Relaxed structures from a DFT study of TiF4 adsorbed on Ir(111), with a quarter layer of O in fcc hollows (2×2)

They can include metastable forms and reference structures, such as a clean host or a free molecule. Learned potentials proposed many of the starting structures, and made any amorphous part.

A slab (F4Ir64O4Ti), relaxed in r2SCAN+rVV10 with the first 32 atoms held:
73
Lattice="10.8437 0 0 -5.4218 9.3909 0 0 0 25" pbc="T T F"
Ir 0 1.565 5
Ir 2.711 1.565 5
Ir 5.422 1.565 5
Ir 8.133 1.565 5
Ir -1.355 3.913 5
Ir 1.355 3.913 5
Ir 4.066 3.913 5
Ir 6.777 3.913 5
Ir -2.711 6.261 5
Ir 0 6.261 5
Ir 2.711 6.261 5
Ir 5.422 6.261 5
Ir -4.066 8.608 5
Ir -1.355 8.608 5
Ir 1.355 8.608 5
Ir 4.066 8.608 5
Ir 1.355 0.783 7.213
Ir 4.066 0.783 7.213
Ir 6.777 0.783 7.213
Ir 9.488 0.783 7.213
Ir 0 3.13 7.213
Ir 2.711 3.13 7.213
Ir 5.422 3.13 7.213
Ir 8.133 3.13 7.213
Ir -1.355 5.478 7.213
Ir 1.355 5.478 7.213
Ir 4.066 5.478 7.213
Ir 6.777 5.478 7.213
Ir -2.711 7.826 7.213
Ir 0 7.826 7.213
Ir 2.711 7.826 7.213
Ir 5.422 7.826 7.213
Ir 0.006 0.001 9.37
Ir 2.71 0 9.373
Ir 1.355 2.346 9.418
Ir 4.069 2.349 9.382
Ir 6.781 2.345 9.398
Ir -1.352 2.358 9.405
Ir -2.693 4.688 9.398
Ir 0.005 4.686 9.447
Ir 2.702 4.681 9.407
Ir 5.423 4.689 9.376
Ir -4.062 7.038 9.37
Ir -1.359 7.042 9.409
Ir 1.346 7.039 9.407
Ir 4.077 7.045 9.397
Ir 0.006 9.386 9.38
Ir 2.713 9.389 9.376
Ir 2.739 6.282 11.549
Ir 0.036 1.532 11.599
Ir 2.692 1.55 11.606
Ir 5.469 1.589 11.637
Ir 8.067 1.587 11.635
Ir 6.765 3.843 11.632
Ir -1.348 3.913 11.6
Ir 1.39 3.883 11.603
Ir 4.057 3.928 11.555
Ir -2.704 6.307 11.601
Ir -0.006 6.296 11.583
Ir 5.378 6.288 11.63
Ir -4.067 8.6 11.558
Ir -1.368 8.577 11.611
Ir 1.366 8.581 11.556
Ir 4.078 8.555 11.635
O 6.777 5.458 12.847
O 4.086 0.782 12.869
O 9.467 0.784 12.857
O 1.404 3.612 13.558
F -1.241 4.008 13.652
F -0.232 6.341 13.707
Ti 0.48 4.752 14.548
F 1.821 5.775 15.115
F -0.067 4.034 16.053

A slab (F4Ir64O4Ti), relaxed in r2SCAN+rVV10 with the first 32 atoms held:
73
Lattice="10.8437 0 0 -5.4218 9.3909 0 0 0 25" pbc="T T F"
Ir 0 1.565 5
Ir 2.711 1.565 5
Ir 5.422 1.565 5
Ir 8.133 1.565 5
Ir -1.355 3.913 5
Ir 1.355 3.913 5
Ir 4.066 3.913 5
Ir 6.777 3.913 5
Ir -2.711 6.261 5
Ir 0 6.261 5
Ir 2.711 6.261 5
Ir 5.422 6.261 5
Ir -4.066 8.608 5
Ir -1.355 8.608 5
Ir 1.355 8.608 5
Ir 4.066 8.608 5
Ir 1.355 0.783 7.213
Ir 4.066 0.783 7.213
Ir 6.777 0.783 7.213
Ir 9.488 0.783 7.213
Ir 0 3.13 7.213
Ir 2.711 3.13 7.213
Ir 5.422 3.13 7.213
Ir 8.133 3.13 7.213
Ir -1.355 5.478 7.213
Ir 1.355 5.478 7.213
Ir 4.066 5.478 7.213
Ir 6.777 5.478 7.213
Ir -2.711 7.826 7.213
Ir 0 7.826 7.213
Ir 2.711 7.826 7.213
Ir 5.422 7.826 7.213
Ir 1.358 2.346 9.397
Ir 4.073 2.348 9.384
Ir 6.784 2.346 9.399
Ir -1.352 2.355 9.402
Ir -2.698 4.688 9.396
Ir 0.004 4.694 9.38
Ir 2.722 4.689 9.374
Ir 5.424 4.691 9.385
Ir -4.065 7.043 9.381
Ir -1.351 7.04 9.394
Ir 1.359 7.049 9.377
Ir 4.062 7.036 9.415
Ir -5.416 9.384 9.377
Ir -2.711 9.386 9.383
Ir 0.008 9.389 9.381
Ir 2.711 9.387 9.383
Ir 0.063 1.585 11.629
Ir 2.655 1.596 11.636
Ir 5.485 1.6 11.636
Ir 8.072 1.6 11.637
Ir 1.377 3.836 11.589
Ir 6.777 3.844 11.637
Ir -1.332 3.924 11.589
Ir 4.066 3.915 11.561
Ir -2.658 6.306 11.629
Ir -0.059 6.315 11.589
Ir 2.752 6.284 11.621
Ir 5.36 6.293 11.644
Ir -1.355 8.546 11.632
Ir 4.066 8.544 11.641
Ir -4.067 8.606 11.559
Ir 1.36 8.603 11.564
O 4.066 0.781 12.829
O 9.491 0.789 12.833
O 6.785 5.481 12.828
O 1.279 5.433 12.889
F -0.908 4.176 13.851
Ti 0.453 4.975 14.847
F 0.493 6.723 15.03
F 1.98 4.131 15.057
F -0.299 4.562 16.374

A slab (F4Ir64O4Ti), relaxed in r2SCAN+rVV10 with the first 32 atoms held:
73
Lattice="10.8437 0 0 -5.4218 9.3909 0 0 0 25" pbc="T T F"
Ir 0 1.565 5
Ir 2.711 1.565 5
Ir 5.422 1.565 5
Ir 8.133 1.565 5
Ir -1.355 3.913 5
Ir 1.355 3.913 5
Ir 4.066 3.913 5
Ir 6.777 3.913 5
Ir -2.711 6.261 5
Ir 0 6.261 5
Ir 2.711 6.261 5
Ir 5.422 6.261 5
Ir -4.066 8.608 5
Ir -1.355 8.608 5
Ir 1.355 8.608 5
Ir 4.066 8.608 5
Ir 1.355 0.783 7.213
Ir 4.066 0.783 7.213
Ir 6.777 0.783 7.213
Ir 9.488 0.783 7.213
Ir 0 3.13 7.213
Ir 2.711 3.13 7.213
Ir 5.422 3.13 7.213
Ir 8.133 3.13 7.213
Ir -1.355 5.478 7.213
Ir 1.355 5.478 7.213
Ir 4.066 5.478 7.213
Ir 6.777 5.478 7.213
Ir -2.711 7.826 7.213
Ir 0 7.826 7.213
Ir 2.711 7.826 7.213
Ir 5.422 7.826 7.213
Ir -1.35 2.349 9.382
Ir 1.371 2.339 9.419
Ir 6.777 2.344 9.401
Ir 4.065 2.355 9.37
Ir -2.702 4.691 9.379
Ir 0.003 4.69 9.38
Ir 2.718 4.694 9.382
Ir 5.423 4.695 9.385
Ir -4.065 7.044 9.383
Ir -1.351 7.045 9.401
Ir 4.068 7.042 9.399
Ir 1.359 7.056 9.411
Ir -5.418 9.386 9.38
Ir -2.714 9.383 9.379
Ir 0.004 9.387 9.375
Ir 2.705 9.384 9.409
Ir 0.064 1.596 11.643
Ir 2.678 1.587 11.607
Ir 5.482 1.623 11.575
Ir 8.095 1.619 11.63
Ir -1.348 3.914 11.562
Ir 1.361 3.851 11.641
Ir 4.07 3.904 11.564
Ir 6.787 3.863 11.629
Ir -2.66 6.288 11.633
Ir -0.062 6.28 11.63
Ir 2.77 6.29 11.638
Ir 5.361 6.296 11.638
Ir -1.379 8.533 11.591
Ir 4.072 8.542 11.637
Ir -4.063 8.611 11.561
Ir 1.331 8.626 11.598
O 9.491 0.783 12.83
O 1.352 5.482 12.834
O 6.779 5.479 12.838
O 4.145 0.725 12.923
F 0.958 8.861 13.685
Ti 5.47 1.05 14.483
F 4.634 2.617 14.585
F 7.066 1.661 14.911
F 4.781 0.144 15.806

A slab (F4Ir64O4Ti), relaxed in r2SCAN+rVV10 with the first 32 atoms held:
73
Lattice="10.8437 0 0 -5.4218 9.3909 0 0 0 25" pbc="T T F"
Ir 0 1.565 5
Ir 2.711 1.565 5
Ir 5.422 1.565 5
Ir 8.133 1.565 5
Ir -1.355 3.913 5
Ir 1.355 3.913 5
Ir 4.066 3.913 5
Ir 6.777 3.913 5
Ir -2.711 6.261 5
Ir 0 6.261 5
Ir 2.711 6.261 5
Ir 5.422 6.261 5
Ir -4.066 8.608 5
Ir -1.355 8.608 5
Ir 1.355 8.608 5
Ir 4.066 8.608 5
Ir 1.355 0.783 7.213
Ir 4.066 0.783 7.213
Ir 6.777 0.783 7.213
Ir 9.488 0.783 7.213
Ir 0 3.13 7.213
Ir 2.711 3.13 7.213
Ir 5.422 3.13 7.213
Ir 8.133 3.13 7.213
Ir -1.355 5.478 7.213
Ir 1.355 5.478 7.213
Ir 4.066 5.478 7.213
Ir 6.777 5.478 7.213
Ir -2.711 7.826 7.213
Ir 0 7.826 7.213
Ir 2.711 7.826 7.213
Ir 5.422 7.826 7.213
Ir 5.422 0.002 9.376
Ir 8.128 0.001 9.371
Ir -1.349 2.348 9.379
Ir 1.365 2.345 9.398
Ir 4.071 2.357 9.409
Ir 6.779 2.353 9.419
Ir -2.697 4.693 9.359
Ir 0.005 4.691 9.381
Ir 2.725 4.69 9.397
Ir 5.427 4.69 9.428
Ir -4.066 7.044 9.41
Ir -1.364 7.037 9.438
Ir 1.355 7.046 9.371
Ir 4.064 7.043 9.408
Ir -5.417 9.389 9.378
Ir -2.709 9.388 9.382
Ir -1.339 3.909 11.533
Ir 0.058 1.585 11.634
Ir 2.648 1.595 11.639
Ir 5.479 1.577 11.626
Ir 8.093 1.575 11.633
Ir 1.36 3.849 11.635
Ir 4.085 3.923 11.61
Ir 6.827 3.893 11.579
Ir -2.686 6.239 11.605
Ir -0.032 6.297 11.642
Ir 2.716 6.313 11.604
Ir 5.378 6.318 11.554
Ir -4.059 8.592 11.56
Ir -1.358 8.554 11.641
Ir 1.348 8.616 11.559
Ir 4.043 8.591 11.607
O 4.059 0.792 12.847
O 9.502 0.794 12.862
O 1.362 5.462 12.858
O 7.474 4.892 13.27
F 5.354 6.316 13.649
F 4.241 4.03 13.759
Ti 6.005 4.567 14.348
F 6.375 2.866 14.71
F 6.202 5.284 15.932

A slab (F4Ir64O4Ti), relaxed in r2SCAN+rVV10 with the first 32 atoms held:
73
Lattice="10.8437 0 0 -5.4218 9.3909 0 0 0 25" pbc="T T F"
Ir 0 1.565 5
Ir 2.711 1.565 5
Ir 5.422 1.565 5
Ir 8.133 1.565 5
Ir -1.355 3.913 5
Ir 1.355 3.913 5
Ir 4.066 3.913 5
Ir 6.777 3.913 5
Ir -2.711 6.261 5
Ir 0 6.261 5
Ir 2.711 6.261 5
Ir 5.422 6.261 5
Ir -4.066 8.608 5
Ir -1.355 8.608 5
Ir 1.355 8.608 5
Ir 4.066 8.608 5
Ir 1.355 0.783 7.213
Ir 4.066 0.783 7.213
Ir 6.777 0.783 7.213
Ir 9.488 0.783 7.213
Ir 0 3.13 7.213
Ir 2.711 3.13 7.213
Ir 5.422 3.13 7.213
Ir 8.133 3.13 7.213
Ir -1.355 5.478 7.213
Ir 1.355 5.478 7.213
Ir 4.066 5.478 7.213
Ir 6.777 5.478 7.213
Ir -2.711 7.826 7.213
Ir 0 7.826 7.213
Ir 2.711 7.826 7.213
Ir 5.422 7.826 7.213
Ir -1.351 2.35 9.383
Ir 1.36 2.345 9.395
Ir 4.07 2.345 9.379
Ir 6.78 2.346 9.397
Ir -2.702 4.693 9.376
Ir 0.001 4.694 9.381
Ir 2.724 4.687 9.396
Ir 5.417 4.688 9.402
Ir -4.063 7.044 9.383
Ir 1.361 7.043 9.385
Ir 4.071 7.038 9.398
Ir -1.351 7.051 9.415
Ir -5.416 9.385 9.381
Ir -2.715 9.384 9.377
Ir 0.011 9.384 9.373
Ir 2.714 9.385 9.383
Ir 0.054 1.596 11.632
Ir 2.635 1.588 11.587
Ir 5.499 1.585 11.588
Ir 8.079 1.597 11.636
Ir 1.342 3.844 11.629
Ir 6.792 3.848 11.628
Ir -1.354 3.914 11.559
Ir 4.069 3.885 11.59
Ir -2.655 6.293 11.64
Ir -0.06 6.298 11.644
Ir 2.77 6.295 11.637
Ir 5.361 6.295 11.636
Ir 4.067 8.536 11.636
Ir -4.06 8.607 11.564
Ir -1.356 8.56 11.62
Ir 1.353 8.607 11.561
O 9.489 0.784 12.828
O 1.357 5.47 12.827
O 6.773 5.472 12.832
O 4.067 0.867 12.888
F 4.061 3.384 13.851
Ti 4.045 1.804 14.844
F 2.548 0.896 15.018
F 5.538 0.902 15.058
F 4.021 2.659 16.373

A slab (F4Ir64O4Ti), relaxed in rev-vdW-DF2 with the first 32 atoms held:
73
Lattice="10.9141 0 0 -5.4571 9.4519 0 0 0 25.1625" pbc="T T F"
Ir 0 1.575 5.032
Ir 2.729 1.575 5.032
Ir 5.457 1.575 5.032
Ir 8.186 1.575 5.032
Ir -1.364 3.938 5.032
Ir 1.364 3.938 5.032
Ir 4.092 3.938 5.032
Ir 6.821 3.938 5.032
Ir -2.729 6.302 5.032
Ir 0 6.302 5.032
Ir 2.729 6.302 5.032
Ir 5.457 6.302 5.032
Ir -4.092 8.664 5.032
Ir -1.364 8.664 5.032
Ir 1.364 8.664 5.032
Ir 4.092 8.664 5.032
Ir 1.364 0.788 7.26
Ir 4.092 0.788 7.26
Ir 6.821 0.788 7.26
Ir 9.55 0.788 7.26
Ir 0 3.15 7.26
Ir 2.729 3.15 7.26
Ir 5.457 3.15 7.26
Ir 8.186 3.15 7.26
Ir -1.364 5.514 7.26
Ir 1.364 5.514 7.26
Ir 4.092 5.514 7.26
Ir 6.821 5.514 7.26
Ir -2.729 7.877 7.26
Ir 0 7.877 7.26
Ir 2.729 7.877 7.26
Ir 5.457 7.877 7.26
Ir 0.005 0.002 9.432
Ir 2.727 0.001 9.435
Ir 4.094 2.364 9.444
Ir 5.458 4.721 9.437
Ir -4.089 7.084 9.432
Ir 0.005 9.449 9.441
Ir 2.73 9.451 9.438
Ir -1.362 2.375 9.466
Ir 1.364 2.364 9.486
Ir 6.824 2.36 9.463
Ir -2.712 4.719 9.459
Ir 0.005 4.716 9.507
Ir 2.717 4.712 9.466
Ir -1.369 7.088 9.474
Ir 1.354 7.084 9.465
Ir 4.105 7.092 9.459
Ir 4.083 3.955 11.629
Ir 2.756 6.323 11.62
Ir 1.374 8.636 11.629
Ir -4.095 8.658 11.633
Ir 0.033 1.543 11.672
Ir 2.712 1.561 11.681
Ir 5.501 1.599 11.709
Ir 8.123 1.594 11.707
Ir -1.359 3.939 11.673
Ir 1.397 3.915 11.684
Ir 6.806 3.874 11.702
Ir -2.723 6.348 11.674
Ir -0.005 6.337 11.658
Ir 5.417 6.328 11.702
Ir -1.376 8.635 11.684
Ir 4.104 8.616 11.707
O 9.529 0.79 12.947
O 6.822 5.493 12.937
O 4.114 0.788 12.959
O 1.417 3.717 13.654
F -1.282 4.022 13.736
F -0.196 6.355 13.825
Ti 0.43 4.745 14.718
F 1.699 5.733 15.491
F -0.187 3.879 16.133

A slab (F4Ir64O4Ti), relaxed in vdW-DF2 with the first 32 atoms held:
73
Lattice="11.2731 0 0 -5.6365 9.7628 0 0 0 25.99" pbc="T T F"
Ir 0 1.627 5.198
Ir 2.818 1.627 5.198
Ir 5.637 1.627 5.198
Ir 8.455 1.627 5.198
Ir -1.409 4.068 5.198
Ir 1.409 4.068 5.198
Ir 4.227 4.068 5.198
Ir 7.045 4.068 5.198
Ir -2.818 6.509 5.198
Ir 0 6.509 5.198
Ir 2.818 6.509 5.198
Ir 5.637 6.509 5.198
Ir -4.227 8.949 5.198
Ir -1.409 8.949 5.198
Ir 1.409 8.949 5.198
Ir 4.227 8.949 5.198
Ir 1.409 0.814 7.499
Ir 4.227 0.814 7.499
Ir 7.045 0.814 7.499
Ir 9.864 0.814 7.499
Ir 0 3.254 7.499
Ir 2.818 3.254 7.499
Ir 5.637 3.254 7.499
Ir 8.455 3.254 7.499
Ir -1.409 5.695 7.499
Ir 1.409 5.695 7.499
Ir 4.227 5.695 7.499
Ir 7.045 5.695 7.499
Ir -2.818 8.136 7.499
Ir 0 8.136 7.499
Ir 2.818 8.136 7.499
Ir 5.637 8.136 7.499
Ir 0.008 0.007 9.733
Ir 2.815 0.004 9.736
Ir 8.456 0.003 9.739
Ir 4.227 2.442 9.744
Ir 5.638 4.878 9.739
Ir -4.221 7.317 9.736
Ir 0.004 9.76 9.739
Ir 1.406 2.445 9.793
Ir 7.044 2.44 9.772
Ir -1.41 2.454 9.777
Ir -2.802 4.874 9.762
Ir 0 4.869 9.809
Ir 2.804 4.864 9.765
Ir -1.417 7.324 9.777
Ir 1.392 7.318 9.764
Ir 4.243 7.332 9.761
Ir -1.407 4.068 12.041
Ir 4.213 4.089 11.998
Ir 2.845 6.535 11.991
Ir -0.007 6.552 12.033
Ir -4.232 8.938 12.008
Ir 1.419 8.914 12.002
Ir 0.091 1.615 12.076
Ir 2.753 1.633 12.087
Ir 5.703 1.663 12.118
Ir 8.334 1.666 12.116
Ir 7.019 3.944 12.112
Ir 1.446 4.047 12.066
Ir -2.76 6.594 12.075
Ir 5.532 6.565 12.11
Ir 4.23 8.847 12.116
Ir -1.42 8.878 12.092
O 7.046 5.676 13.229
O 4.24 0.815 13.298
O 9.835 0.825 13.253
O 1.471 3.984 14.103
F -1.346 4.17 14.169
F -0.13 6.476 14.271
Ti 0.361 4.809 15.241
F 1.464 5.802 16.277
F -0.25 3.682 16.513
